Relaxed point defects in LaBiS2O (P21/m)

Each is one defect in a periodic cell, named by the atoms that it adds and removes. Nearby atoms may have rearranged, and its site needn't be the most stable one. Unless it was free, the lattice is the bulk crystal's, which may come from another functional.

One S vacancy (Bi16La16O16S31, charge +2), loosely relaxed in r2SCAN+rVV10:
79
Lattice="8.1099 -8.0632 0.0502 8.1099 8.0632 0.0502 0.0571 0 13.9889" pbc="T T T"
O 3.051 -3.027 0.045
O 7.091 1.005 0.048
O 5.064 -5.029 0.056
O 7.082 -3.024 0.073
O 11.163 -3.025 0.099
O 5.068 -1.022 0.053
O 9.121 -1.017 0.059
O 13.174 -1.022 0.107
O 11.156 1.006 0.078
O 5.07 3.033 0.055
O 9.121 3.027 0.058
O 7.084 5.035 0.072
La 9.113 -7.058 1.222
La 5.057 -3.024 1.333
La 9.116 -3.025 1.306
La 5.065 1.005 1.28
La 9.117 1.005 1.314
La 13.169 1.007 1.334
La 9.116 5.036 1.305
La 13.172 -3.027 1.386
S 7.107 -5.067 2.704
S 11.108 -5.071 2.727
S 3 -0.982 2.68
S 7.084 -1.005 2.721
S 7.086 3.017 2.723
S 11.131 3.022 2.749
S 11.133 -1.009 2.75
S 15.218 -0.982 2.752
Bi 6.996 -5.006 5.19
Bi 11.169 -4.947 5.208
Bi 3.069 -1.101 5.16
Bi 7.054 -0.984 5.211
Bi 11.079 -0.995 5.241
Bi 15.102 -1.039 5.239
Bi 7.055 3.007 5.213
Bi 11.08 3.016 5.24
S 5.162 -3.017 5.481
S 9.249 -3.038 5.511
S 5.189 0.998 5.488
S 9.216 0.999 5.517
S 13.303 1 5.532
S 5.163 5.014 5.475
S 9.25 5.035 5.513
S 1.141 0.997 5.592
Bi 1.148 0.997 8.251
S 11.034 -5.108 8.599
S 7.049 -5.049 8.627
S 7.04 -1.018 8.6
S 11.089 -1.004 8.633
S 15.15 -0.994 8.641
S 2.924 -0.928 8.579
S 7.041 3.043 8.6
S 11.088 3.029 8.633
Bi 5.218 -3.054 8.839
Bi 5.215 5.048 8.841
Bi 9.227 -3.014 8.882
Bi 5.219 1.001 8.86
Bi 9.25 0.999 8.902
Bi 13.28 0.999 8.913
Bi 9.229 5.014 8.884
S 5.134 -3.027 11.337
S 5.136 5.037 11.338
S 9.2 -3.086 11.376
S 5.085 1.005 11.35
S 9.195 1.004 11.396
S 13.295 1.001 11.408
S 9.194 5.093 11.376
La 7.099 -4.986 12.809
La 3.158 -1.065 12.785
La 7.164 -1.006 12.794
La 11.208 -1.005 12.822
La 7.165 3.016 12.793
La 11.207 3.015 12.821
La 3.16 3.076 12.789
La 7.099 6.997 12.809
O 1.068 -1.004 13.912
O 3.094 1.004 13.934
O 7.157 -7.057 13.955
O 9.178 -5.048 13.962

One La vacancy (Bi16La15O16S32, charge -3), relaxed in r2SCAN+rVV10:
79
Lattice="8.1099 -8.0632 0.0502 8.1099 8.0632 0.0502 0.0571 0 13.9889" pbc="T T T"
O 5.047 -5.015 0.056
O 3.065 -3.039 0.052
O 7.075 -3.006 0.078
O 11.175 -3.009 0.103
O 5.087 -1.032 0.06
O 9.123 -1.015 0.072
O 13.157 -1.031 0.108
O 7.093 1.008 0.064
O 11.156 1.009 0.086
O 5.087 3.047 0.061
O 9.123 3.032 0.072
O 7.076 5.023 0.078
La 9.119 -3.117 1.291
La 5.064 -3.025 1.306
La 4.977 1.007 1.265
La 9.118 1.009 1.296
La 13.259 1.009 1.313
La 9.12 5.133 1.293
La 13.174 -3.023 1.356
S 7.062 -5.024 2.709
S 11.167 -5.015 2.749
S 3.055 -1.028 2.695
S 7.099 -0.997 2.727
S 11.126 -0.99 2.743
S 7.096 3.015 2.726
S 11.127 3.007 2.746
S 15.172 -1.024 2.762
Bi 2.985 -0.999 5.143
Bi 7.058 -5.043 5.156
Bi 11.094 -5.038 5.198
Bi 7.038 -1.011 5.204
Bi 11.102 -1.003 5.219
Bi 15.165 -0.996 5.21
Bi 7.038 3.037 5.203
Bi 11.102 3.032 5.221
S 5.175 -3.018 5.543
S 9.226 -3.017 5.502
S 1.11 1.004 5.492
S 5.174 1.003 5.486
S 9.243 1.002 5.537
S 13.279 1.002 5.524
S 5.177 5.023 5.548
S 9.227 5.023 5.507
S 7.051 -5.03 8.596
S 11.113 -5.028 8.631
S 3.002 -1.005 8.578
S 7.049 -1.006 8.568
S 11.103 -0.992 8.581
S 7.049 3.036 8.562
S 11.102 3.022 8.586
S 15.162 -1.004 8.65
Bi 1.134 1.004 8.816
Bi 5.189 -3.031 8.877
Bi 9.24 -3.025 8.866
Bi 5.191 1.004 8.852
Bi 9.243 1.004 8.905
Bi 13.293 1.003 8.891
Bi 5.189 5.035 8.88
Bi 9.239 5.03 8.868
S 9.194 -2.981 11.337
S 1.081 1.008 11.29
S 5.177 1.006 11.319
S 9.191 4.997 11.338
S 5.139 -3.021 11.356
S 9.196 1.006 11.39
S 13.202 1.007 11.36
S 5.14 5.037 11.359
La 7.194 -5.075 12.826
La 3.067 -0.972 12.803
La 7.145 -1.021 12.839
La 3.069 2.986 12.801
La 7.145 3.038 12.839
La 7.194 7.092 12.827
La 11.227 -1.023 12.864
La 11.226 3.039 12.862
O 9.18 -4.859 13.877
O 3.285 1.008 13.852
O 15.082 1.008 13.923
O 9.179 6.875 13.878

One La vacancy (Bi16La15O16S32, charge -2, atomic moments summing to 0.7 μB), relaxed in r2SCAN+rVV10:
79
Lattice="8.1099 -8.0632 0.0502 8.1099 8.0632 0.0502 0.0571 0 13.9889" pbc="T T T"
O 3.067 -3.041 0.05
O 5.048 -5.016 0.061
O 7.073 -3.005 0.075
O 11.176 -3.006 0.101
O 5.087 -1.031 0.064
O 9.123 -1.013 0.07
O 13.158 -1.031 0.112
O 7.093 1.008 0.065
O 11.158 1.008 0.087
O 5.087 3.047 0.065
O 9.123 3.029 0.071
O 7.075 5.022 0.076
La 9.119 -3.105 1.296
La 5.064 -3.023 1.312
La 4.988 1.008 1.276
La 9.119 1.008 1.3
La 13.248 1.008 1.325
La 9.12 5.121 1.296
La 13.174 -3.023 1.362
S 7.064 -5.024 2.702
S 11.162 -5.018 2.744
S 3.051 -1.025 2.69
S 7.098 -1.005 2.725
S 11.127 -0.998 2.743
S 7.097 3.023 2.724
S 11.129 3.016 2.745
S 15.177 -1.022 2.755
Bi 7.051 -5.042 5.165
Bi 11.093 -5.038 5.21
Bi 2.984 -0.997 5.155
Bi 7.036 -1.007 5.209
Bi 11.1 -1.002 5.226
Bi 15.159 -0.995 5.22
Bi 7.037 3.035 5.208
Bi 11.101 3.03 5.229
S 5.18 -3.021 5.533
S 9.228 -3.02 5.499
S 1.115 1.003 5.493
S 5.178 1.002 5.482
S 9.242 1.001 5.535
S 13.281 1.001 5.521
S 5.181 5.025 5.537
S 9.229 5.023 5.503
S 7.049 -5.03 8.595
S 11.109 -5.028 8.628
S 2.999 -1.004 8.575
S 7.048 -1.006 8.564
S 11.101 -0.993 8.577
S 15.159 -1.004 8.65
S 7.049 3.037 8.559
S 11.1 3.023 8.583
Bi 1.137 1.002 8.819
Bi 5.192 1.003 8.847
Bi 5.189 -3.031 8.872
Bi 9.242 -3.025 8.865
Bi 9.245 1.002 8.904
Bi 13.291 1.002 8.887
Bi 5.188 5.035 8.877
Bi 9.241 5.031 8.866
S 9.195 -2.988 11.342
S 1.08 1.008 11.303
S 5.176 1.007 11.322
S 9.192 5.003 11.342
S 5.14 -3.023 11.36
S 9.195 1.006 11.388
S 13.205 1.007 11.363
S 5.14 5.038 11.364
La 7.192 -5.071 12.818
La 3.07 -0.975 12.796
La 7.15 -1.016 12.829
La 3.069 2.99 12.797
La 7.149 3.033 12.831
La 7.191 7.089 12.819
La 11.223 -1.018 12.853
La 11.222 3.034 12.852
O 9.179 -4.856 13.882
O 3.292 1.007 13.853
O 15.075 1.009 13.923
O 9.18 6.872 13.882

One Bi vacancy (Bi15La16O16S32, charge -3), loosely relaxed in r2SCAN+rVV10:
79
Lattice="8.1099 -8.0632 0.0502 8.1099 8.0632 0.0502 0.0571 0 13.9889" pbc="T T T"
O 9.124 -5.017 0.135
O 3.065 1.008 0.1
O 9.125 7.036 0.135
O 15.192 1.011 0.176
La 5.068 -3.023 1.23
La 9.122 -7.053 1.326
La 9.123 -3.015 1.303
La 13.178 -3.022 1.28
La 5.072 1.009 1.278
La 9.119 1.009 1.263
La 13.171 1.01 1.323
La 9.123 5.033 1.302
S 7.067 -5.017 2.748
S 3.059 -1.032 2.727
S 7.091 -1.001 2.731
S 7.092 3.02 2.73
S 11.169 -5.011 2.771
S 11.139 -0.998 2.754
S 15.176 -1.027 2.792
S 11.139 3.019 2.755
Bi 2.948 -0.978 5.243
Bi 7.017 -1.003 5.243
Bi 7.015 3.037 5.242
Bi 11.061 -5.051 5.29
Bi 7.041 -5.039 5.264
Bi 11.085 -1.002 5.264
Bi 15.15 -0.993 5.309
Bi 11.085 3.035 5.265
S 1.097 1.005 5.369
S 5.173 -3.023 5.467
S 9.222 -3.019 5.486
S 5.165 1.005 5.462
S 9.237 1.004 5.497
S 13.281 1.004 5.517
S 5.174 5.031 5.465
S 9.223 5.028 5.488
S 7.091 -5.018 8.539
S 11.165 -4.97 8.522
S 3.051 -1.059 8.505
S 7.005 -0.959 8.548
S 7.003 2.996 8.549
S 11.09 -0.993 8.578
S 15.19 -1.024 8.563
S 11.088 3.026 8.579
Bi 5.127 -3.004 8.808
Bi 5.135 5.019 8.81
Bi 9.254 -3.188 8.878
Bi 5.009 1.006 8.858
Bi 9.232 1.004 8.864
Bi 13.474 1.003 8.902
Bi 9.247 5.195 8.88
S 5.133 -3.016 11.342
S 5.135 5.035 11.345
S 9.204 -3.027 11.385
S 1.087 1.009 11.446
S 5.138 1.01 11.365
S 9.194 1.008 11.373
S 13.266 1.006 11.408
S 9.196 5.043 11.387
La 7.226 -5.098 12.749
La 3.047 -0.948 12.724
La 3.047 2.966 12.727
La 7.148 -1.021 12.763
La 11.231 -1.02 12.787
La 7.148 3.039 12.764
La 11.231 3.039 12.786
La 7.225 7.118 12.753
O 7.166 -3.023 14.021
O 11.205 -3.02 14.05
O 5.129 -0.999 14.007
O 9.183 -1.005 14.028
O 7.158 1.008 14.019
O 11.21 1.01 14.043
O 5.129 3.016 14.008
O 9.183 3.023 14.027
O 7.167 5.041 14.022
O 11.205 5.039 14.049
O 13.238 -0.998 14.056
O 13.238 3.017 14.053

One Bi vacancy (Bi15La16O16S32, charge -2, atomic moments summing to 0.6 μB), loosely relaxed in r2SCAN+rVV10:
79
Lattice="8.1099 -8.0632 0.0502 8.1099 8.0632 0.0502 0.0571 0 13.9889" pbc="T T T"
O 7.108 -7.054 0.046
O 3.045 -3.026 0.024
O 7.101 -3.02 0.045
O 1.016 -1.001 0.007
O 5.075 -1.007 0.032
O 3.042 1.008 0.026
O 5.075 3.024 0.033
O 7.1 5.037 0.047
O 9.125 -5.044 0.057
O 11.156 -3.018 0.075
O 13.179 -1.007 0.08
La 9.122 -7.054 1.32
La 5.067 -3.022 1.274
La 9.122 -3.029 1.294
La 13.176 -3.023 1.326
La 5.06 1.009 1.273
La 9.121 1.009 1.283
La 13.183 1.009 1.316
La 9.121 5.047 1.294
S 7.079 -5.03 2.736
S 3.043 -1.018 2.713
S 7.091 -1.002 2.727
S 7.092 3.022 2.727
S 11.152 -5.025 2.758
S 11.139 -0.999 2.75
S 15.189 -1.012 2.78
S 11.139 3.02 2.751
Bi 2.945 -0.975 5.238
Bi 7.019 -1.001 5.241
Bi 7.018 3.036 5.241
Bi 11.058 -5.052 5.286
Bi 7.041 -5.039 5.26
Bi 11.083 -1 5.262
Bi 15.151 -0.99 5.305
Bi 11.083 3.034 5.263
S 1.103 1.003 5.38
S 5.179 -3.027 5.46
S 9.227 -3.023 5.484
S 5.168 1.005 5.461
S 9.239 1.004 5.497
S 13.287 1.004 5.517
S 5.177 5.033 5.457
S 9.227 5.032 5.488
S 3.034 -1.046 8.544
S 7.097 -5.026 8.568
S 11.146 -4.978 8.56
S 7 -0.959 8.557
S 11.093 -0.988 8.589
S 15.191 -1.017 8.59
S 7.001 3 8.556
S 11.087 3.025 8.589
Bi 5.128 -3.005 8.806
Bi 5.034 1.005 8.847
Bi 5.135 5.017 8.806
Bi 9.252 -3.17 8.867
Bi 9.235 1.003 8.864
Bi 13.451 1.001 8.892
Bi 9.247 5.175 8.87
S 5.135 -3.019 11.348
S 5.136 5.036 11.349
S 9.204 -3.037 11.386
S 1.088 1.008 11.42
S 5.129 1.011 11.363
S 9.197 1.008 11.38
S 13.273 1.005 11.409
S 9.195 5.051 11.387
La 3.116 -1.013 12.737
La 3.115 3.031 12.741
La 7.157 -5.032 12.76
La 7.158 -1.011 12.767
La 11.223 -1.012 12.792
La 7.157 3.029 12.767
La 11.221 3.031 12.792
La 7.157 7.049 12.764
O 5.126 -5.038 14.017
O 9.183 -1.009 14.037
O 7.155 1.009 14.028
O 9.183 3.027 14.037
O 11.215 1.01 14.052

One interstitial O atom (Bi16La16O17S32, charge -2), loosely relaxed in r2SCAN+rVV10:
81
Lattice="8.1099 -8.0632 0.0502 8.1099 8.0632 0.0502 0.0571 0 13.9889" pbc="T T T"
O 9.047 3.019 0.086
O 7.008 5.041 0.059
O 11.071 5.041 0.124
O 9.046 7.063 0.085
La 4.965 0.96 1.238
La 9.042 -7.032 1.286
La 4.979 -3.022 1.289
La 9.064 -3.022 1.291
La 13.11 -3.021 1.324
La 9.042 0.987 1.286
La 13.073 1.059 1.291
La 8.967 5.042 1.424
S 6.888 2.73 2.538
S 14.997 -0.706 2.588
S 7.042 -5.003 2.701
S 11.099 -5.047 2.718
S 7.04 -1.035 2.706
S 11.096 -0.998 2.722
S 2.964 -1.021 2.755
S 11.066 3.041 2.81
O 8.051 5.045 3.795
Bi 7.354 3.33 4.901
Bi 7.346 6.759 4.9
Bi 7.101 -5.106 5.203
Bi 11.196 -0.988 5.232
Bi 7.1 -0.927 5.211
Bi 3.085 3.01 5.178
Bi 3.165 -0.963 5.282
Bi 11.277 2.99 5.338
S 5.303 -3.045 5.534
S 9.349 -3.048 5.54
S 1.242 0.999 5.485
S 5.249 5.023 5.45
S 5.3 1.017 5.559
S 9.345 0.978 5.556
S 13.382 0.988 5.589
S 9.685 5.047 6.13
S 7.043 -5.025 8.607
S 11.108 -5.034 8.628
S 7.043 -1.012 8.618
S 11.109 -1.004 8.628
S 15.199 -1.027 8.634
S 7.097 3.06 8.602
S 3.026 -0.951 8.707
Bi 5.176 -3.033 8.845
Bi 9.253 -3.032 8.839
Bi 1.14 0.995 8.819
Bi 5.204 1.017 8.838
S 11.13 2.984 8.752
Bi 5.234 5.031 8.825
Bi 9.247 1.004 8.875
Bi 13.312 0.985 8.883
Bi 9.256 5.036 8.944
S 5.086 -3.025 11.345
S 9.156 -3.027 11.344
S 5.096 1.008 11.341
S 9.135 -7.046 11.366
S 13.214 -3.023 11.374
S 9.138 0.995 11.372
S 13.205 1.007 11.385
S 9.132 5.039 11.473
La 7.093 -5.021 12.762
La 11.16 -5.041 12.788
La 3.004 -1.042 12.776
La 7.094 -1.024 12.76
La 11.16 -1.005 12.788
La 7.1 3.021 12.804
La 11.114 3.06 12.827
La 15.209 -1.002 12.856
O 9.126 -5.021 14.016
O 7.096 -3.022 14.031
O 11.164 -3.022 14.041
O 5.051 -1.041 13.991
O 9.126 -1.024 14.016
O 13.156 -0.997 14.036
O 3.016 1 13.975
O 7.087 0.968 13.982
O 11.126 1.018 14.027
O 15.196 1.051 14.033
O 5.047 3.016 13.986
O 13.16 3.059 14.042

One interstitial S atom (Bi16La16O16S33, charge -2), loosely relaxed in r2SCAN+rVV10:
81
Lattice="8.1099 -8.0632 0.0502 8.1099 8.0632 0.0502 0.0571 0 13.9889" pbc="T T T"
O 9.072 3.012 0.058
O 7.014 5.051 0.053
La 9.062 -7.043 1.235
La 5 -3.02 1.233
La 4.992 0.997 1.201
La 9.054 -3.022 1.258
La 13.102 -3.015 1.305
La 9.065 1.009 1.277
La 13.104 1.033 1.295
La 9.059 5.05 1.292
S 3.01 -0.979 2.511
S 6.929 2.912 2.606
S 7.074 -5.04 2.652
S 11.095 -5.042 2.705
S 7.051 -0.992 2.672
S 11.09 -0.996 2.716
S 15.06 -0.889 2.669
S 11.146 3.039 2.732
S 8.903 5.044 4.466
Bi 3.111 -0.867 5.038
Bi 7.157 3.113 5.081
Bi 7.171 6.974 5.099
Bi 7.101 -5.049 5.159
Bi 11.144 -5.015 5.205
Bi 7.103 -0.972 5.177
Bi 11.162 -0.94 5.213
Bi 11.185 3.085 5.287
S 5.349 -3.07 5.351
S 1.148 0.961 5.413
S 5.13 5.055 5.414
S 9.276 -3.052 5.485
S 5.209 0.964 5.505
S 9.214 1.057 5.484
S 13.239 1.058 5.52
S 10.682 5.306 6.964
S 7.171 -5.106 8.537
S 7.146 2.891 8.512
S 7.205 6.974 8.545
S 7.135 -1.052 8.553
S 11.247 -1.087 8.583
S 3.108 2.988 8.552
Bi 4.747 -2.975 8.734
Bi 9.094 -7.104 8.841
Bi 8.972 -3.065 8.831
Bi 13.09 -3.048 8.847
Bi 9.045 0.953 8.836
S 11.269 2.794 8.782
Bi 4.972 0.956 8.912
Bi 13.143 0.968 8.905
Bi 8.908 4.956 9.002
S 3.109 -0.889 9.441
S 9.053 -7.004 11.342
S 5.073 -3.09 11.294
S 9.117 -3.022 11.328
S 13.189 -3.02 11.347
S 9.108 0.994 11.341
S 13.2 0.956 11.41
S 5.175 1.118 11.391
S 9.1 5.015 11.526
La 7.083 -5.026 12.729
La 3.053 -1.017 12.69
La 7.102 -1.013 12.732
La 11.156 -5.023 12.755
La 11.155 -1.003 12.771
La 15.207 -1.003 12.826
La 7.115 3.037 12.79
La 11.158 3.036 12.776
O 5.08 -1.012 13.944
O 3.035 1.03 13.923
O 9.125 -5.021 13.986
O 7.101 -3.017 13.995
O 11.146 -3.016 14.021
O 9.125 -1.009 14.004
O 13.159 -1.004 14.04
O 7.107 0.996 13.997
O 11.143 1.005 14.021
O 15.197 1.027 14.041
O 5.052 3.044 13.982
O 13.176 3.031 14.029
O 11.156 5.037 14.029
O 9.116 7.075 14.005

One interstitial La atom (Bi16La17O16S32, charge +3), loosely relaxed in r2SCAN+rVV10:
81
Lattice="8.1099 -8.0632 0.0502 8.1099 8.0632 0.0502 0.0571 0 13.9889" pbc="T T T"
O 7.067 -3.024 0.047
O 11.128 -3.024 0.069
La 9.109 5.038 0.689
La 9.087 -7.058 1.248
La 5.035 -3.024 1.228
La 9.086 1.01 1.25
La 9.092 -3.024 1.297
La 13.146 -3.024 1.274
La 5.037 1.01 1.25
La 13.148 1.005 1.301
S 11.115 -5.065 2.74
S 7.044 -5.042 2.703
S 7.042 -1.001 2.708
S 11.112 -0.984 2.736
S 7.074 3.042 2.837
S 2.823 -1.167 2.867
S 15.186 -1.027 2.87
S 10.929 3.189 2.915
La 8.843 5.043 3.646
Bi 7.088 -4.982 5.179
Bi 11.063 -5.014 5.218
Bi 7.093 -1.054 5.183
Bi 11.059 -1.024 5.213
Bi 3.103 -0.897 5.441
S 5.229 -3.034 5.491
S 9.212 -3.033 5.487
S 1.162 0.967 5.53
S 5.19 1 5.495
S 13.289 1.003 5.5
Bi 6.912 2.887 5.515
Bi 11.218 2.931 5.49
S 5.226 5.03 5.535
Bi 15.025 -0.863 5.555
S 9.274 1.03 5.571
S 9.566 5.047 6.163
S 7.028 -5.046 8.547
S 11.091 -5.018 8.583
S 7.028 -0.989 8.551
S 11.092 -1.016 8.578
S 15.137 -1 8.615
S 7.025 3.03 8.59
S 2.982 -0.979 8.667
S 11.092 3.01 8.694
Bi 5.2 -3.03 8.846
Bi 1.104 1.054 8.837
Bi 9.215 -3.03 8.896
Bi 13.205 -3.029 8.901
Bi 5.148 0.98 8.864
Bi 9.215 0.95 8.886
Bi 13.253 1.025 8.905
Bi 9.214 5.035 9.077
S 5.148 -3.026 11.33
S 5.121 1.012 11.345
S 9.158 -7.025 11.369
S 9.172 -3.025 11.381
S 13.202 -3.023 11.383
S 9.161 0.974 11.368
S 13.231 1 11.385
S 9.165 5.037 11.532
La 3.153 -0.933 12.635
La 15.172 -0.938 12.722
La 11.264 2.948 12.686
La 7.061 2.954 12.669
La 7.142 -5.026 12.771
La 11.176 -5.03 12.797
La 7.142 -1.021 12.773
La 11.176 -1.017 12.797
O 3.153 -3.024 13.837
O 1.052 -0.931 13.819
O 9.161 2.944 13.87
O 7.055 5.038 13.867
O 9.153 -5.041 14.041
O 5.093 -0.999 14.013
O 9.153 -1.007 14.042
O 3.085 1.002 14.003
O 7.112 1.009 14.023
O 5.098 3.009 14.005
O 13.208 -0.992 14.054
O 11.196 1.014 14.054
O 15.222 1.008 14.071
O 13.203 3.014 14.062

One interstitial La atom (Bi16La17O16S32, charge +2, atomic moments summing to 0.7 μB), loosely relaxed in r2SCAN+rVV10:
81
Lattice="8.1099 -8.0632 0.0502 8.1099 8.0632 0.0502 0.0571 0 13.9889" pbc="T T T"
O 7.065 -3.023 0.046
O 11.123 -3.024 0.071
La 9.091 5.038 0.714
La 5.029 -3.026 1.234
La 9.082 -7.061 1.259
La 9.086 -3.024 1.306
La 13.147 -3.023 1.281
La 5.035 1.008 1.261
La 9.087 1.012 1.26
La 13.144 1.007 1.311
S 11.108 -5.063 2.737
S 7.041 -5.046 2.695
S 7.037 -0.998 2.702
S 11.107 -0.99 2.729
S 7.099 3.093 2.821
S 7.104 6.976 2.796
S 2.869 -1.134 2.858
S 10.984 3.146 2.88
La 8.983 5.037 3.704
Bi 7.047 -5.018 5.184
Bi 11.01 -5.025 5.223
Bi 7.07 -1.034 5.189
Bi 11.034 -1.005 5.217
S 5.207 -3.029 5.496
S 9.203 -3.023 5.486
Bi 15.032 -1.017 5.501
Bi 3.119 -0.848 5.453
S 1.091 0.969 5.514
S 5.224 1.032 5.495
S 13.285 1.015 5.495
Bi 11.253 2.885 5.487
Bi 6.896 3.013 5.476
S 9.238 1.007 5.557
S 5.097 5.003 5.551
S 9.724 5.106 6.204
S 7.025 -5.04 8.55
S 11.087 -5.018 8.589
S 7.024 -0.993 8.555
S 11.091 -1.018 8.584
S 15.15 -1.02 8.62
S 7.04 3.047 8.597
S 2.998 -0.955 8.706
S 11.106 2.99 8.715
Bi 5.192 -3.032 8.834
Bi 1.102 1.046 8.826
Bi 9.214 -3.032 8.887
Bi 5.161 0.99 8.856
Bi 9.217 0.956 8.872
Bi 13.267 1.013 8.882
Bi 5.107 5.036 8.855
Bi 9.22 5.036 9.056
S 5.146 -3.025 11.326
S 5.119 1.016 11.342
S 9.153 -7.02 11.364
S 9.17 -3.026 11.376
S 13.193 -3.024 11.389
S 9.156 0.971 11.36
S 13.226 0.998 11.372
S 9.158 5.037 11.526
La 3.146 -0.937 12.639
La 15.167 -0.936 12.722
La 7.059 2.953 12.673
La 11.257 2.952 12.688
La 7.138 -5.028 12.774
La 11.173 -5.032 12.805
La 7.138 -1.019 12.776
La 11.172 -1.015 12.801
O 3.142 -3.023 13.844
O 1.045 -0.932 13.823
O 9.155 2.946 13.873
O 7.049 5.038 13.861
O 9.149 -5.043 14.043
O 5.09 -0.997 14.011
O 9.149 -1.005 14.042
O 3.082 1.001 14.006
O 7.11 1.01 14.028
O 5.095 3.007 14.008
O 13.204 -0.992 14.054
O 11.192 1.014 14.05
O 15.219 1.007 14.073
O 13.2 3.012 14.055

One interstitial Bi atom (Bi17La16O16S32, charge +5), loosely relaxed in r2SCAN+rVV10:
81
Lattice="8.1099 -8.0632 0.0502 8.1099 8.0632 0.0502 0.0571 0 13.9889" pbc="T T T"
O 13.149 -1.012 0.094
La 4.986 4.917 1.035
La 9.103 -6.993 1.109
La 13.096 1.13 1.06
La 9.101 4.97 1.113
La 9.067 -3.055 1.189
La 5.047 -3.045 1.167
La 5.047 1.019 1.169
La 9.069 1.026 1.193
S 7.043 -1.014 2.638
S 7.05 -5.163 2.703
S 11.106 -5.056 2.69
S 11.113 3.023 2.675
S 7.058 3.133 2.711
S 11.167 -1.017 2.911
S 2.421 -1.014 2.961
S 8.449 7.063 3.189
Bi 13.568 -0.972 3.697
Bi 7.017 -1.005 5.107
Bi 11.201 2.983 5.133
Bi 7.1 -5.057 5.173
Bi 11.207 -4.994 5.151
Bi 7.103 3.045 5.183
S 5.06 -3.059 5.346
S 5.063 1.034 5.391
S 9.068 1.023 5.434
S 9.065 -3.055 5.467
S 13.263 -2.819 5.543
Bi 3.185 -0.996 5.591
S 13.183 0.857 5.556
Bi 10.761 -1.005 5.709
S 1.179 1.103 5.785
S 9.248 4.971 5.836
Bi 7.669 7.063 6.024
S 7.062 -5.08 8.546
S 3.027 -1.007 8.515
S 7.058 -1.005 8.472
S 11.054 -1.013 8.509
S 11.162 -4.972 8.601
S 11.158 2.962 8.57
S 7.072 3.056 8.559
S 7.189 7.056 8.663
Bi 5.181 -3.032 8.801
Bi 5.181 0.998 8.809
Bi 9.13 1.014 8.844
Bi 9.136 -3.05 8.85
Bi 1.155 1.096 8.911
Bi 13.22 1.066 8.915
Bi 5.127 4.971 8.868
Bi 9.265 4.941 8.965
S 5.115 -3 11.272
S 9.162 -2.996 11.321
S 5.118 0.972 11.281
S 9.161 0.969 11.316
S 13.216 -3 11.371
S 1.065 0.986 11.366
S 13.212 0.976 11.369
S 9.172 5.05 11.419
La 11.172 -5.062 12.642
La 7.142 -5.015 12.618
La 7.141 2.991 12.626
La 11.167 3.041 12.638
La 3.09 -1.013 12.695
La 7.124 -1.013 12.722
La 11.167 -1.013 12.739
La 15.246 -1.013 12.773
O 5.094 -4.997 13.843
O 9.147 -5.001 13.898
O 11.162 -3.052 13.948
O 3.1 1.016 13.932
O 11.157 1.028 13.939
O 5.096 2.979 13.858
O 9.145 2.977 13.903
O 7.105 5.009 13.944
O 7.119 -3.039 13.959
O 5.087 -1.013 14.01
O 9.163 -1.014 14.013
O 7.119 1.012 13.962
O 15.218 1.031 13.985
O 11.207 5.023 13.982
O 9.149 7.05 13.976

One interstitial Bi atom (Bi17La16O16S32, charge +3), loosely relaxed in r2SCAN+rVV10:
81
Lattice="8.1099 -8.0632 0.0502 8.1099 8.0632 0.0502 0.0571 0 13.9889" pbc="T T T"
La 5.03 4.99 0.623
La 9.116 -3.032 1.234
La 5.054 1.011 1.206
La 9.111 5.036 1.237
La 9.117 -7.056 1.256
La 5.058 -3.025 1.268
La 9.115 1.013 1.263
La 13.17 1.002 1.264
S 7.101 -5.05 2.706
S 3.01 -0.978 2.674
S 7.096 -0.979 2.697
S 11.123 3.024 2.724
S 11.259 -4.904 2.877
S 11.248 -1.054 2.918
S 7.02 3.139 2.878
S 15.176 -1.019 2.989
Bi 13.274 -2.881 3.585
Bi 7.01 -4.981 5.183
Bi 3.028 -1.024 5.153
Bi 7.001 -0.995 5.176
Bi 11.122 3.111 5.2
Bi 11.021 -5.057 5.444
S 5.133 -3.003 5.443
Bi 10.977 -0.885 5.521
S 1.101 1.029 5.478
S 5.177 1.053 5.516
S 9.17 1.065 5.458
Bi 7.17 2.9 5.467
S 9.227 5.064 5.526
S 9.244 -2.975 5.564
Bi 15.31 -0.779 5.617
S 13.314 1.031 5.603
S 5.158 5.105 6.05
S 7.053 -5.01 8.549
S 2.996 -0.972 8.512
S 7.051 -1.004 8.53
S 11.108 -5.007 8.644
S 11.097 -0.989 8.617
S 7.046 3.045 8.606
S 11.103 3.019 8.562
S 15.163 -0.979 8.677
Bi 5.163 0.95 8.832
Bi 1.13 1.008 8.823
Bi 5.181 -3.02 8.855
Bi 9.163 -3.023 8.871
Bi 9.219 1.013 8.859
Bi 13.271 1.066 8.904
Bi 9.279 5.04 8.86
Bi 5.176 5.034 9.014
S 5.137 -3.027 11.343
S 9.145 -3.022 11.35
S 1.066 0.994 11.305
S 5.134 0.965 11.311
S 9.191 1.002 11.342
S 9.22 5.035 11.344
S 13.239 1.034 11.385
S 5.131 5.036 11.45
La 3.012 2.935 12.594
La 7.234 2.945 12.64
La 3.108 -1.025 12.731
La 11.134 -0.939 12.675
La 7.217 7.113 12.662
La 7.139 -5.034 12.764
La 7.143 -1.02 12.766
La 11.222 3.032 12.788
O 11.107 -3.04 13.84
O 5.112 2.914 13.785
O 13.223 -0.943 13.89
O 7.222 5.024 13.851
O 9.176 -5.059 14.018
O 7.153 -3.026 14.027
O 5.119 -1.006 14.007
O 9.182 -0.995 14.032
O 3.076 1.007 13.981
O 7.167 1.013 14.017
O 11.191 1.001 14.044
O 9.174 3.006 14.019
O 11.203 5.039 14.048
O 9.167 7.064 14.025
O 15.272 0.996 14.072
O 13.23 3.02 14.061
